Relaxed point defects in TlSbP2S6 (P21)

Each is one defect in a periodic cell, named by the atoms that it adds and removes. Nearby atoms may have rearranged, and its site needn't be the most stable one. Unless it was free, the lattice is the bulk crystal's, which may come from another functional.

Tl in place of one P atom (P11S36Sb6Tl7, charge +1, atomic moments summing to 0.6 μB), loosely relaxed in r2SCAN+rVV10:
60
Lattice="6.5916 7.6665 0.0475 6.3327 0 9.6407 6.8505 -7.6665 -9.5458" pbc="T T T"
P 8.658 -3.904 -7.75
S 10.305 -3.649 -6.472
Tl 7.322 -5.941 -6.044
Sb 8.986 -2.118 -4.982
S 11.973 -0.654 -4.984
Sb 10.929 1.701 -4.485
S 7.429 -3.739 -3.838
P 5.309 -1.55 -3.14
P 11.982 -1.527 -3.075
S 3.921 -2.988 -3.04
S 10.598 -3.015 -3.048
S 9.466 0.683 -2.703
S 16.28 0.66 -2.693
S 7.099 -2.326 -2.359
S 13.739 -2.063 -2.35
S 6.159 1.508 -2.158
S 12.586 1.561 -2.197
S 12.845 -6.138 -2
P 4.767 0.108 -1.764
P 11.233 0.116 -1.77
P 18.014 0.197 -1.733
Tl 11.935 -3.744 -0.136
S 8.748 -4.366 0.024
S 15.408 -4.421 0.046
Tl 5.412 3.786 0.013
S 4.606 -0.604 0.053
S 11.052 -0.529 0.07
Tl 1.455 0.027 0.084
Tl 14.359 0.104 0.133
S 8.767 3.218 0.146
Tl 11.855 3.823 0.054
Tl 7.922 0.112 0.229
S 17.701 -0.424 0.305
S 18.542 1.09 1.408
P 8.518 -3.737 1.863
P 8.552 3.848 1.995
S 7.141 -2.283 2.245
S 13.779 -2.328 2.284
S 7.161 5.297 2.361
S 6.125 1.513 2.47
S 12.547 1.678 2.462
S 10.188 -3.155 2.924
S 10.257 4.452 2.985
S 2.801 0.297 3.16
S 9.285 0.752 3.203
S 15.665 0.812 3.222
P 14.284 2.3 3.203
P 7.827 2.2 3.314
Sb 8.492 -2.119 4.583
Sb 8.659 5.643 4.592
S 11.969 -0.679 4.68
Sb 4.391 1.391 4.705
S 5.578 -0.891 4.791
Sb 10.919 1.696 5.098
S 7.698 3.064 5.123
S 14.16 3.189 5.075
P 11.843 6.015 6.739
S 10.322 4.686 6.757
S 9.381 0.69 6.894
S 13.541 5.367 7.53

Tl in place of one P atom (P11S36Sb6Tl7, charge -1, atomic moments summing to 0.6 μB), loosely relaxed in r2SCAN+rVV10:
60
Lattice="6.5916 7.6665 0.0475 6.3327 0 9.6407 6.8505 -7.6665 -9.5458" pbc="T T T"
P 8.887 -3.595 -7.807
S 12.176 1.505 -7.283
Tl 7.876 -5.838 -6.653
S 10.538 -3.151 -6.701
S 12.18 -0.684 -4.915
Sb 11.151 1.659 -4.866
Sb 8.884 -2.35 -4.704
Sb 10.826 -5.993 -4.568
S 8.313 -4.709 -4.319
P 5.387 -1.542 -3.151
S 3.976 -3.002 -3.115
P 12.025 -1.467 -2.984
S 10.635 -2.979 -2.906
S 9.551 0.702 -2.76
S 16.165 0.485 -2.655
S 7.118 -2.182 -2.377
S 13.723 -2.157 -2.222
S 6.059 1.531 -2.197
S 12.684 1.586 -2.084
S 12.594 -6.14 -1.854
P 4.667 0.117 -1.851
P 11.246 0.221 -1.762
P 17.892 0.01 -1.62
Tl 1.228 -0.086 -0.078
Tl 11.967 3.915 -0.071
S 15.445 -4.203 -0.022
S 4.414 -0.544 -0.021
Tl 7.889 0.101 0.036
Tl 5.451 3.804 -0.012
S 8.758 -4.388 0.102
Tl 11.892 -3.744 0.07
S 17.542 -0.813 0.13
S 11.033 -0.488 0.079
Tl 14.312 0.05 0.14
S 8.856 3.279 0.091
P 8.482 -3.704 1.918
P 8.585 3.916 1.929
S 7.125 -2.246 2.239
S 13.713 -2.371 2.349
S 7.191 5.35 2.271
S 6.096 1.614 2.398
S 12.523 1.727 2.45
S 10.144 -3.153 3.006
S 10.265 4.491 2.978
S 2.968 0.305 3.146
S 9.233 0.786 3.128
P 7.79 2.254 3.19
S 15.546 0.763 3.299
P 14.237 2.337 3.259
S 11.947 -0.644 4.642
Sb 8.482 -2.112 4.702
Sb 8.642 5.519 4.674
S 5.613 -0.594 4.785
Sb 10.887 1.679 4.977
S 7.648 3.098 5.056
S 14.054 3.23 5.11
S 10.43 4.648 6.522
P 11.862 6.113 6.584
S 9.299 0.685 6.773
S 13.546 5.411 7.437

Tl in place of one P atom (P11S36Sb6Tl7, charge -3, atomic moments summing to 0.6 μB), relaxed in r2SCAN+rVV10:
60
Lattice="6.5916 7.6665 0.0475 6.3327 0 9.6407 6.8505 -7.6665 -9.5458" pbc="T T T"
P 8.844 -3.762 -7.857
S 12.004 1.63 -7.287
Tl 7.983 -6.173 -7.216
S 10.525 -3.157 -6.721
Sb 11.164 1.75 -5.022
Sb 8.839 -2.42 -4.911
S 12.061 -0.668 -4.924
Sb 10.608 -5.8 -4.496
S 8.264 -4.824 -4.536
S 3.961 -2.993 -3.062
P 5.375 -1.57 -3.125
P 11.932 -1.44 -2.988
S 10.525 -2.924 -2.867
S 9.531 0.834 -2.591
S 16.241 0.596 -2.471
S 7.126 -2.196 -2.408
S 13.651 -2.127 -2.266
S 6.054 1.551 -2.209
S 12.763 1.542 -1.991
S 12.754 -6.091 -1.76
P 4.691 0.118 -1.847
P 11.24 0.262 -1.723
P 18.041 0.076 -1.575
S 15.466 -3.785 -0.174
Tl 1.354 -0.278 -0.187
Tl 11.988 3.896 -0.147
S 4.48 -0.511 0.006
Tl 7.943 0.075 -0.045
Tl 5.385 3.785 0.001
S 8.722 -4.436 0.137
Tl 11.877 -3.682 0.05
S 11.066 -0.507 0.117
S 8.891 3.228 0.114
S 17.724 -0.805 0.152
Tl 14.352 -0.166 0.187
P 8.473 -3.732 1.945
P 8.58 3.877 1.944
S 7.142 -2.222 2.235
S 7.196 5.33 2.236
S 13.677 -2.484 2.43
S 6.104 1.584 2.376
S 12.451 1.751 2.441
S 10.114 -3.174 3.032
S 10.249 4.47 2.995
S 9.215 0.742 3.118
P 7.767 2.227 3.208
P 14.136 2.371 3.302
S 3.15 0.098 3.445
S 15.371 0.768 3.478
Sb 8.355 -2.006 4.648
S 11.915 -0.65 4.662
Sb 8.662 5.635 4.655
S 5.937 -0.549 4.878
Sb 10.818 1.661 4.96
S 7.677 3.027 5.063
S 13.92 3.338 5.109
S 10.481 4.787 6.45
P 11.988 6.168 6.602
S 9.29 0.67 6.819
S 13.552 5.291 7.52

Tl in place of one S atom (P12S35Sb6Tl7, charge +1), loosely relaxed in r2SCAN+rVV10:
60
Lattice="6.5916 7.6665 0.0475 6.3327 0 9.6407 6.8505 -7.6665 -9.5458" pbc="T T T"
P 8.856 -3.78 -7.721
S 6.321 -6.062 -7.151
S 10.492 -3.218 -6.542
S 9.501 -6.889 -6.41
P 8.06 -5.407 -6.418
Sb 8.813 -2.198 -4.917
S 12.182 -0.722 -4.876
Sb 11.171 -5.988 -4.573
S 7.87 -4.554 -4.536
Sb 11.267 1.648 -4.508
S 3.979 -3.065 -3.07
P 5.425 -1.623 -3.08
P 11.984 -1.58 -3.001
S 10.595 -3.049 -2.933
S 9.604 0.704 -2.764
S 16.158 0.669 -2.738
S 7.114 -2.26 -2.256
S 13.777 -2.123 -2.254
S 6.024 1.497 -2.179
S 12.693 1.499 -2.091
S 12.609 -6.121 -2.038
P 4.648 0.053 -1.844
P 11.27 0.107 -1.721
P 17.823 0.097 -1.684
S 4.341 -0.529 0.002
Tl 5.464 3.825 0.011
Tl 11.915 3.889 0.009
S 8.772 -4.394 0.094
Tl 11.788 -3.673 0.083
S 17.58 -0.632 0.128
S 11.017 -0.539 0.12
Tl 7.822 0.02 0.115
S 8.694 3.304 0.067
Tl 1.105 -0.123 0.164
Tl 14.412 0.072 0.271
P 8.509 -3.745 1.93
P 8.502 3.947 1.913
S 7.109 -2.335 2.281
S 7.061 5.33 2.27
S 13.778 -2.342 2.374
S 6.053 1.622 2.449
S 12.644 1.616 2.503
S 10.179 4.561 2.926
S 10.199 -3.164 2.965
S 9.233 0.801 3.113
S 15.832 0.797 3.234
P 7.797 2.25 3.189
P 14.393 2.238 3.266
Sb 8.57 -2.209 4.697
S 12.008 -0.753 4.68
S 5.434 -0.632 4.665
Sb 8.548 5.53 4.691
Sb 11.046 1.59 4.936
S 14.181 3.118 5.124
S 7.589 3.154 5.052
S 10.362 4.658 6.463
S 9.328 0.525 6.644
P 11.777 6.149 6.558
S 13.448 5.438 7.381
Tl 8.496 2.993 8.337

Tl in place of one S atom (P12S35Sb6Tl7, charge +3), loosely relaxed in r2SCAN+rVV10:
60
Lattice="6.5916 7.6665 0.0475 6.3327 0 9.6407 6.8505 -7.6665 -9.5458" pbc="T T T"
P 9.081 -3.984 -7.678
S 6.312 -5.993 -7.15
S 10.309 -2.794 -6.776
S 9.459 -6.804 -6.387
P 8.009 -5.379 -6.318
S 12.277 -0.706 -4.901
Sb 11.399 -6.014 -4.581
Sb 11.164 1.584 -4.616
S 7.696 -4.434 -4.539
Sb 8.714 -2.017 -4.224
S 4.017 -3.069 -3.081
P 5.391 -1.599 -3.071
S 10.632 -3.096 -3.022
P 12.062 -1.582 -3.04
S 9.512 0.49 -2.867
S 16.259 0.705 -2.769
S 12.793 -6.221 -2.204
S 7.156 -2.251 -2.222
S 13.732 -2.259 -2.232
S 6.072 1.5 -2.141
S 12.522 1.513 -2.049
P 11.211 0.017 -1.763
P 4.685 0.076 -1.765
P 17.935 0.072 -1.757
Tl 11.833 -4.126 -0.105
Tl 14.736 0.307 -0.135
Tl 5.422 3.913 -0.058
S 8.742 -4.346 0.008
S 10.819 -0.735 0.022
S 15.231 -4.326 0.084
S 4.432 -0.589 0.06
S 17.71 -0.516 0.103
Tl 1.273 -0.061 0.128
S 8.734 3.268 0.063
Tl 11.808 3.843 0.087
Tl 7.748 0.124 0.249
P 8.528 -3.767 1.88
P 8.525 3.897 1.911
Tl 12.975 -1.485 1.957
S 7.114 -2.38 2.287
S 7.137 5.32 2.3
S 12.651 1.558 2.42
S 6.031 1.653 2.482
S 10.21 -3.208 2.942
S 10.224 4.476 2.935
S 15.825 0.7 3.12
S 9.233 0.764 3.186
P 7.812 2.227 3.213
P 14.406 2.176 3.172
S 5.334 -0.745 4.595
Sb 8.497 -2.23 4.668
Sb 8.623 5.463 4.667
S 12.067 -0.659 4.76
Sb 10.946 1.694 5.144
S 14.25 3.019 5.056
S 7.668 3.115 5.076
P 11.77 6.038 6.521
S 10.319 4.604 6.594
S 9.342 0.624 6.803
S 13.506 5.396 7.265

Tl in place of one S atom (P12S35Sb6Tl7, charge +5), loosely relaxed in r2SCAN+rVV10:
60
Lattice="6.5916 7.6665 0.0475 6.3327 0 9.6407 6.8505 -7.6665 -9.5458" pbc="T T T"
P 8.844 -3.684 -7.671
S 6.316 -6.073 -7.283
P 8.173 -5.674 -6.919
S 10.627 -3.246 -6.717
Sb 9.5 -1.668 -5.142
S 11.943 -0.605 -4.922
Sb 11.498 -5.958 -4.466
Sb 10.544 1.974 -4.494
Tl 7.548 -4.697 -3.922
S 3.725 -3.001 -3.073
S 10.534 -2.952 -3.039
P 5.279 -1.654 -3.024
P 11.975 -1.496 -3.043
S 16.198 0.705 -2.893
S 9.38 0.585 -2.738
S 13.739 -2.085 -2.37
S 12.645 -6.129 -2.149
S 6.843 -2.508 -2.04
S 5.982 1.427 -2.049
S 12.374 1.751 -1.837
P 4.593 0.007 -1.703
P 11.157 0.109 -1.708
P 17.812 0.103 -1.741
S 8.87 -4.394 -0.039
Tl 12.006 -3.686 0.031
Tl 1.178 -0.124 -0.034
Tl 5.379 3.875 -0.046
S 15.373 -4.208 0.088
S 4.337 -0.735 0.112
S 10.898 -0.643 0.078
S 17.587 -0.545 0.083
Tl 14.374 -0.094 0.131
Tl 7.852 0.16 0.18
S 9.462 3.185 0.19
Tl 11.984 4.103 0.239
P 8.545 -3.694 1.757
S 7.026 -2.339 1.999
P 8.808 3.861 1.989
S 7.328 5.213 2.104
S 12.57 1.681 2.27
S 6.143 1.613 2.405
S 13.77 -2.398 2.571
S 10.091 -3.035 2.928
S 2.723 0.683 2.939
S 15.862 0.905 2.993
P 14.298 2.277 3
S 9.271 0.638 3.228
P 7.897 2.154 3.173
S 10.36 4.448 3.157
S 5.356 -0.708 4.602
Sb 8.557 5.439 4.727
Sb 8.379 -2.097 4.778
S 12.048 -0.772 4.834
S 7.679 3.046 5.04
S 14.282 2.988 4.982
Sb 10.909 1.566 5.188
P 11.688 6.088 6.511
S 10.239 4.653 6.61
S 9.263 0.599 6.853
S 13.434 5.396 7.238

Tl in place of one S atom (P12S35Sb6Tl7, charge -1), relaxed in r2SCAN+rVV10:
60
Lattice="6.5916 7.6665 0.0475 6.3327 0 9.6407 6.8505 -7.6665 -9.5458" pbc="T T T"
P 8.784 -3.97 -7.665
S 6.327 -6.159 -7.161
S 10.539 -3.39 -6.702
P 8.141 -5.659 -6.361
Sb 11.22 -6.143 -4.868
Sb 9.37 -1.949 -4.905
S 12.482 -0.519 -4.812
Sb 11.478 1.859 -4.498
Tl 7.238 -3.928 -4.376
S 10.84 -3.038 -3.164
S 3.895 -3.005 -3.03
P 12.203 -1.495 -2.997
S 16.109 0.646 -2.982
P 5.325 -1.543 -2.932
S 9.464 0.405 -2.709
S 12.598 -6.177 -2.235
S 13.876 -2.167 -2.166
S 6.015 1.532 -2.061
S 6.922 -2.221 -1.954
S 12.464 1.595 -2.014
P 17.762 0.114 -1.867
P 11.168 0.016 -1.722
P 4.57 0.152 -1.731
S 17.47 -0.534 -0.031
Tl 1.079 0.08 0.009
Tl 5.256 3.951 -0.044
S 15.379 -4.526 0.09
S 8.77 -4.33 0.05
Tl 12.028 -3.919 0.057
S 11.075 -0.685 0.121
S 4.266 -0.519 0.077
Tl 7.949 0.061 0.085
S 8.687 3.294 0.05
Tl 11.833 3.865 0.176
Tl 14.359 0.039 0.301
P 8.513 -3.706 1.888
P 8.468 3.925 1.891
S 7.123 -2.282 2.248
S 13.744 -2.517 2.305
S 7.071 5.33 2.276
S 6.099 1.536 2.385
S 12.625 1.632 2.546
S 10.194 -3.101 2.946
S 2.765 0.568 2.856
S 10.159 4.5 2.926
S 15.881 0.89 3.037
S 9.273 0.819 3.167
P 7.799 2.234 3.192
P 14.426 2.245 3.2
S 5.401 -0.814 4.564
Sb 8.515 -2.189 4.68
Sb 8.532 5.492 4.671
S 12.042 -0.703 4.835
S 7.542 3.128 5.03
Sb 11.033 1.658 5.07
S 14.212 3.12 5.08
S 10.288 4.593 6.528
P 11.706 6.06 6.499
S 9.291 0.735 6.775
S 13.413 5.444 7.319

Tl in place of one S atom (P12S35Sb6Tl7, charge -3), relaxed in r2SCAN+rVV10:
60
Lattice="6.5916 7.6665 0.0475 6.3327 0 9.6407 6.8505 -7.6665 -9.5458" pbc="T T T"
P 8.756 -3.915 -7.834
S 6.209 -6.168 -7.506
S 10.455 -3.39 -6.723
P 7.9 -5.55 -6.611
Sb 9.116 -1.965 -5.042
S 12.516 -0.358 -4.794
Sb 10.489 -5.834 -4.533
Tl 7.87 -4.446 -4.162
Sb 11.729 2.136 -4.202
S 10.759 -2.873 -3.258
S 4.009 -3.014 -3.072
P 5.435 -1.574 -3.004
P 12.158 -1.384 -3.047
S 16.081 0.311 -2.707
S 9.458 0.568 -2.646
S 13.772 -2.184 -2.175
S 7.083 -2.157 -2.068
S 6.061 1.527 -2.128
S 12.558 -6.297 -1.995
S 12.504 1.611 -1.857
P 4.644 0.122 -1.803
P 17.857 -0.133 -1.728
P 11.115 0.059 -1.686
S 15.415 -4.491 -0.058
S 8.737 -4.275 0.008
Tl 11.943 -3.872 -0.021
S 4.356 -0.48 0.04
Tl 1.136 -0.001 0.022
S 17.508 -0.859 0.084
S 11.043 -0.704 0.129
Tl 7.932 0.125 0.076
S 8.789 3.284 0.144
Tl 5.344 3.778 0.064
Tl 11.834 4.036 0.089
Tl 14.471 0.078 0.313
P 8.53 -3.662 1.862
P 8.51 3.913 1.988
S 13.781 -2.401 2.128
S 7.105 -2.225 2.196
S 7.095 5.301 2.336
S 6.114 1.506 2.404
S 12.579 1.693 2.437
S 10.147 -3.016 2.914
S 2.604 0.689 2.988
S 15.836 0.972 3.03
S 10.192 4.491 3.02
P 14.382 2.291 3.133
S 9.256 0.774 3.181
P 7.767 2.199 3.211
Sb 8.179 -2.087 4.579
S 5.562 -0.984 4.693
S 12.099 -0.698 4.759
Sb 8.557 5.391 4.854
Sb 11.054 1.626 4.99
S 14.118 3.156 5.016
S 7.517 3.056 5.082
S 10.339 4.469 6.597
P 11.83 5.9 6.557
S 9.339 0.692 6.742
S 13.5 5.246 7.439

Tl in place of one S atom (P12S35Sb6Tl7, charge +2, atomic moments summing to 0.6 μB), loosely relaxed in r2SCAN+rVV10:
60
Lattice="6.5916 7.6665 0.0475 6.3327 0 9.6407 6.8505 -7.6665 -9.5458" pbc="T T T"
P 8.866 -3.704 -7.638
S 6.33 -6.049 -7.194
S 10.516 -3.164 -6.538
S 9.515 -6.867 -6.44
P 8.055 -5.427 -6.426
S 12.203 -0.704 -4.883
Sb 8.836 -2.233 -4.778
Sb 11.205 -6.017 -4.551
S 7.842 -4.57 -4.547
Sb 11.235 1.652 -4.512
S 3.993 -3.067 -3.072
P 5.416 -1.61 -3.125
S 10.585 -3.032 -2.951
P 11.991 -1.545 -3.011
S 9.585 0.692 -2.783
S 16.149 0.655 -2.751
S 7.168 -2.228 -2.36
S 13.747 -2.131 -2.23
S 6.054 1.49 -2.199
S 12.665 1.522 -2.081
S 12.577 -6.108 -2.016
P 4.672 0.06 -1.844
P 11.25 0.124 -1.717
P 17.802 0.086 -1.674
S 4.38 -0.543 -0.002
Tl 5.497 3.812 -0.015
Tl 11.931 3.926 -0.002
S 8.756 -4.449 0.087
Tl 11.754 -3.677 0.099
S 17.539 -0.64 0.136
S 10.985 -0.537 0.112
Tl 1.146 -0.152 0.138
Tl 7.812 0.05 0.14
S 8.739 3.282 0.072
Tl 14.386 0.095 0.272
P 8.512 -3.781 1.923
P 8.52 3.931 1.913
S 7.125 -2.356 2.275
S 13.779 -2.298 2.333
S 7.084 5.324 2.255
S 6.055 1.618 2.459
S 12.621 1.619 2.5
S 10.197 4.543 2.934
S 10.203 -3.201 2.958
S 9.231 0.795 3.133
P 7.796 2.245 3.202
S 15.8 0.757 3.258
P 14.373 2.217 3.271
S 11.969 -0.742 4.647
Sb 8.573 -2.218 4.674
S 5.438 -0.652 4.671
Sb 8.57 5.519 4.669
Sb 11.033 1.612 4.937
S 14.18 3.114 5.121
S 7.591 3.157 5.063
S 10.351 4.646 6.472
P 11.771 6.138 6.572
S 9.333 0.563 6.68
S 13.447 5.428 7.385
Tl 8.488 3.012 8.378

Tl in place of one S atom (P12S35Sb6Tl7, charge -2, atomic moments summing to 0.5 μB), loosely relaxed in r2SCAN+rVV10:
60
Lattice="6.5916 7.6665 0.0475 6.3327 0 9.6407 6.8505 -7.6665 -9.5458" pbc="T T T"
P 8.786 -3.941 -7.649
S 6.336 -6.167 -7.225
S 10.561 -3.4 -6.706
P 8.079 -5.593 -6.348
Sb 11.185 -6.165 -4.883
Sb 9.368 -1.99 -4.892
S 12.593 -0.423 -4.727
Sb 11.789 2.034 -4.311
Tl 7.939 -4.432 -3.668
S 10.968 -3.038 -3.23
S 3.916 -3.03 -3.106
P 5.305 -1.525 -3.019
P 12.258 -1.461 -2.964
S 16.112 0.501 -2.988
S 9.376 0.256 -2.67
S 12.554 -6.178 -2.186
S 13.918 -2.147 -2.104
S 5.997 1.534 -2.121
S 6.896 -2.157 -2.032
P 17.781 0.053 -1.848
P 4.538 0.165 -1.803
S 12.327 1.569 -1.837
P 11.068 -0.066 -1.677
S 8.731 -4.354 0
S 17.47 -0.599 -0.017
S 4.253 -0.476 0.025
Tl 1.091 0.111 0.012
Tl 7.91 0.077 0.046
Tl 5.24 3.915 -0.043
S 15.369 -4.509 0.098
Tl 12.04 -3.911 0.099
S 8.669 3.327 0.066
S 10.996 -0.814 0.154
Tl 11.781 3.992 0.161
Tl 14.339 -0.015 0.369
P 8.485 -3.731 1.842
P 8.443 3.963 1.907
S 7.124 -2.273 2.201
S 13.767 -2.48 2.308
S 7.045 5.365 2.289
S 6.056 1.568 2.395
S 12.542 1.684 2.484
S 10.17 -3.153 2.906
S 2.718 0.595 2.885
S 10.133 4.534 2.933
S 9.228 0.844 3.143
S 15.79 0.863 3.066
P 14.372 2.228 3.155
P 7.764 2.266 3.195
Sb 8.518 -2.209 4.623
S 5.446 -0.809 4.568
S 12.003 -0.684 4.747
Sb 8.494 5.536 4.704
Sb 11.01 1.664 5.002
S 7.509 3.136 5.038
S 14.139 3.142 5.025
S 10.31 4.588 6.505
P 11.742 6.037 6.494
S 9.248 0.768 6.743
S 13.442 5.412 7.312

Tl in place of one S atom (P12S35Sb6Tl7, charge -4, atomic moments summing to 0.5 μB), loosely relaxed in r2SCAN+rVV10:
60
Lattice="6.5916 7.6665 0.0475 6.3327 0 9.6407 6.8505 -7.6665 -9.5458" pbc="T T T"
P 8.749 -3.921 -7.774
S 6.252 -6.119 -7.467
S 10.487 -3.359 -6.767
P 7.905 -5.516 -6.461
Sb 9.218 -1.977 -4.999
S 12.584 -0.278 -4.768
Sb 10.689 -5.887 -4.671
Sb 11.662 2.294 -4.251
Tl 8.008 -4.506 -3.81
S 10.893 -2.904 -3.328
S 3.975 -3.032 -3.07
P 12.199 -1.34 -3.073
P 5.395 -1.576 -2.996
S 16.149 0.299 -2.837
S 9.335 0.391 -2.625
S 13.82 -2.128 -2.168
S 6.026 1.521 -2.104
S 12.576 -6.293 -2.018
S 7.017 -2.156 -2.033
S 12.334 1.668 -1.876
P 17.873 -0.129 -1.777
P 4.602 0.12 -1.795
P 11.051 0.038 -1.716
S 15.393 -4.552 0.002
S 8.722 -4.277 -0.023
Tl 11.969 -3.869 0.005
S 17.476 -0.829 0.036
S 4.317 -0.485 0.048
S 11.05 -0.727 0.111
Tl 1.112 0.05 0.066
Tl 7.931 0.112 0.072
Tl 5.295 3.806 0.068
Tl 11.828 4.029 0.123
S 8.784 3.291 0.153
Tl 14.413 0.089 0.252
P 8.547 -3.687 1.845
P 8.508 3.938 1.993
S 13.78 -2.394 2.095
S 7.138 -2.231 2.182
S 7.077 5.312 2.333
S 6.124 1.524 2.389
S 12.546 1.695 2.432
S 10.182 -3.09 2.886
S 2.614 0.697 2.973
S 15.792 0.92 2.974
S 10.182 4.53 3.018
P 14.373 2.262 3.097
S 9.249 0.794 3.179
P 7.769 2.224 3.213
Sb 8.165 -2.123 4.584
S 5.639 -1.035 4.68
S 12.073 -0.704 4.768
Sb 8.511 5.451 4.872
Sb 11.038 1.623 4.989
S 14.12 3.115 4.994
S 7.515 3.069 5.084
S 10.336 4.483 6.577
P 11.858 5.878 6.555
S 9.302 0.695 6.745
S 13.507 5.208 7.456

Sb in place of one Tl atom (P12S36Sb7Tl5, charge +2), loosely relaxed in r2SCAN+rVV10:
60
Lattice="6.5916 7.6665 0.0475 6.3327 0 9.6407 6.8505 -7.6665 -9.5458" pbc="T T T"
P 8.845 -3.838 -7.75
S 6.455 -6.247 -7.366
S 10.493 -3.293 -6.622
P 8.135 -5.509 -6.479
Sb 8.784 -2.307 -4.861
S 12.092 -0.706 -4.895
S 7.75 -4.7 -4.641
Sb 11.013 1.609 -4.436
S 3.978 -3.067 -3.084
P 5.406 -1.611 -3.134
S 10.57 -3.117 -3.008
P 11.949 -1.6 -3.039
S 9.478 0.584 -2.74
S 16.283 0.926 -2.601
S 7.148 -2.285 -2.406
S 13.705 -2.189 -2.277
S 6.077 1.455 -2.201
S 12.549 1.493 -2.077
P 4.64 0.052 -1.834
S 12.937 -6.162 -1.692
P 11.2 0.036 -1.713
P 17.915 0.251 -1.733
Tl 5.365 3.761 -0.147
S 8.744 -4.414 0.046
Tl 11.847 -3.644 0.015
S 4.325 -0.569 -0.007
Tl 11.907 3.935 0.023
S 15.442 -4.59 0.096
S 10.963 -0.611 0.125
Sb 0.564 -0.007 0.149
Tl 7.799 -0.031 0.136
S 8.75 3.332 0.086
S 17.821 -0.572 0.16
Tl 14.365 0.111 0.171
P 8.518 -3.774 1.882
P 8.503 4.023 1.898
S 13.778 -2.435 2.241
S 7.148 -2.338 2.283
S 7.041 5.406 2.257
S 6.042 1.673 2.417
S 12.597 1.663 2.473
S 10.234 -3.214 2.902
S 10.152 4.614 2.98
S 2.739 0.69 3.063
S 9.208 0.872 3.118
S 15.742 0.739 3.223
P 14.351 2.24 3.225
P 7.821 2.334 3.21
Sb 4.511 1.767 4.529
Sb 8.661 -2.2 4.626
S 11.93 -0.715 4.639
S 5.585 -0.568 4.687
Sb 8.506 5.544 4.765
Sb 11.018 1.645 5.065
S 14.251 3.123 5.109
S 7.533 3.174 5.076
S 10.359 4.799 6.577
P 11.811 6.235 6.578
S 9.328 0.657 6.732
S 13.483 5.582 7.473

Sb in place of one Tl atom (P12S36Sb7Tl5, charge +1, atomic moments summing to 0.5 μB), loosely relaxed in r2SCAN+rVV10:
60
Lattice="6.5916 7.6665 0.0475 6.3327 0 9.6407 6.8505 -7.6665 -9.5458" pbc="T T T"
P 8.838 -3.751 -7.807
S 6.522 -6.298 -7.471
S 10.476 -3.183 -6.681
P 8.167 -5.491 -6.578
Sb 11.286 -5.943 -4.851
Sb 8.755 -2.289 -4.943
S 12.109 -0.678 -4.905
S 7.785 -4.705 -4.718
Sb 11.065 1.644 -4.448
S 3.967 -3.053 -3.078
P 5.419 -1.616 -3.121
P 11.952 -1.588 -3.055
S 10.559 -3.083 -3.03
S 9.496 0.624 -2.767
S 16.306 0.904 -2.725
S 7.146 -2.314 -2.402
S 13.699 -2.174 -2.282
S 6.09 1.462 -2.18
S 12.559 1.51 -2.117
P 4.681 0.042 -1.808
P 11.205 0.054 -1.735
S 12.856 -6.273 -1.591
P 17.817 0.13 -1.627
Tl 5.378 3.843 -0.081
S 15.429 -4.36 0.003
Tl 11.857 -3.677 -0.01
S 4.433 -0.614 0.016
Tl 11.918 3.904 0.032
S 8.745 -4.397 0.064
S 17.37 -0.686 0.12
S 10.953 -0.588 0.098
Sb 0.793 -0.026 0.115
S 8.76 3.333 0.112
Tl 7.789 0.02 0.168
Tl 14.339 0.116 0.181
P 8.513 -3.757 1.901
P 8.532 3.99 1.942
S 13.72 -2.404 2.259
S 7.126 -2.333 2.286
S 7.102 5.393 2.31
S 6.063 1.666 2.447
S 12.586 1.668 2.501
S 10.22 -3.188 2.92
S 2.798 0.746 3.012
S 10.193 4.579 3.002
S 9.23 0.837 3.15
S 15.747 0.756 3.216
P 14.348 2.243 3.232
P 7.823 2.296 3.226
Sb 8.625 -2.192 4.657
S 11.949 -0.715 4.657
S 5.554 -0.56 4.723
Sb 8.53 5.517 4.752
Sb 11.008 1.633 5.077
S 7.586 3.142 5.098
S 14.235 3.127 5.11
S 10.381 4.711 6.551
P 11.775 6.197 6.602
S 9.345 0.641 6.787
S 13.482 5.552 7.432

Sb in place of one P atom (P11S36Sb7Tl6, charge +2), loosely relaxed in r2SCAN+rVV10:
60
Lattice="6.5916 7.6665 0.0475 6.3327 0 9.6407 6.8505 -7.6665 -9.5458" pbc="T T T"
P 8.161 -3.993 -7.742
S 6.648 -5.407 -7.214
S 9.7 -4.041 -6.288
Sb 7.747 -6.318 -5.17
Sb 8.862 -1.96 -5.176
S 12.432 -0.44 -5.171
Sb 10.646 2.263 -4.515
S 7.546 -3.483 -3.696
S 10.824 -2.807 -3.44
P 12.219 -1.353 -3.272
P 5.227 -1.54 -3.052
S 3.794 -2.939 -2.951
S 9.56 0.729 -2.838
S 16.29 0.556 -2.72
S 13.871 -2.013 -2.398
S 7.015 -2.212 -2.2
S 12.661 1.76 -2.222
S 12.789 -6.378 -2.125
S 6.085 1.48 -2.1
P 11.377 0.236 -1.949
P 4.654 0.109 -1.688
P 17.949 -0.065 -1.645
Tl 11.889 -3.642 -0.458
S 8.756 -4.18 -0.068
S 11.156 -0.497 -0.136
Tl 14.506 0.142 0.005
S 15.164 -4.42 0.108
S 4.436 -0.601 0.115
S 8.737 3.059 0.075
Tl 11.793 3.74 0.079
Tl 5.172 3.783 0.11
S 17.668 -0.615 0.218
Tl 1.234 0.038 0.215
Tl 8.01 0.036 0.163
P 8.522 -3.65 1.795
P 8.531 3.682 1.923
S 13.664 -2.162 2.204
S 7.042 -2.311 2.266
S 7.142 5.109 2.325
S 12.716 1.54 2.421
S 6.094 1.351 2.459
S 10.149 -2.96 2.874
S 10.246 4.267 2.917
S 16.047 0.996 3
P 14.441 2.252 3.032
S 2.733 0.264 3.202
S 9.304 0.624 3.211
P 7.8 2.038 3.242
Sb 8.375 -1.94 4.47
Sb 8.637 5.335 4.597
S 5.416 -1.088 4.755
S 11.941 -0.716 4.767
Sb 4.539 1.283 4.941
S 14.4 3.081 4.967
S 7.643 2.925 5.075
Sb 10.937 1.681 5.226
S 10.264 4.45 6.73
P 11.773 5.815 6.734
S 9.314 0.746 6.92
S 13.475 5.181 7.507
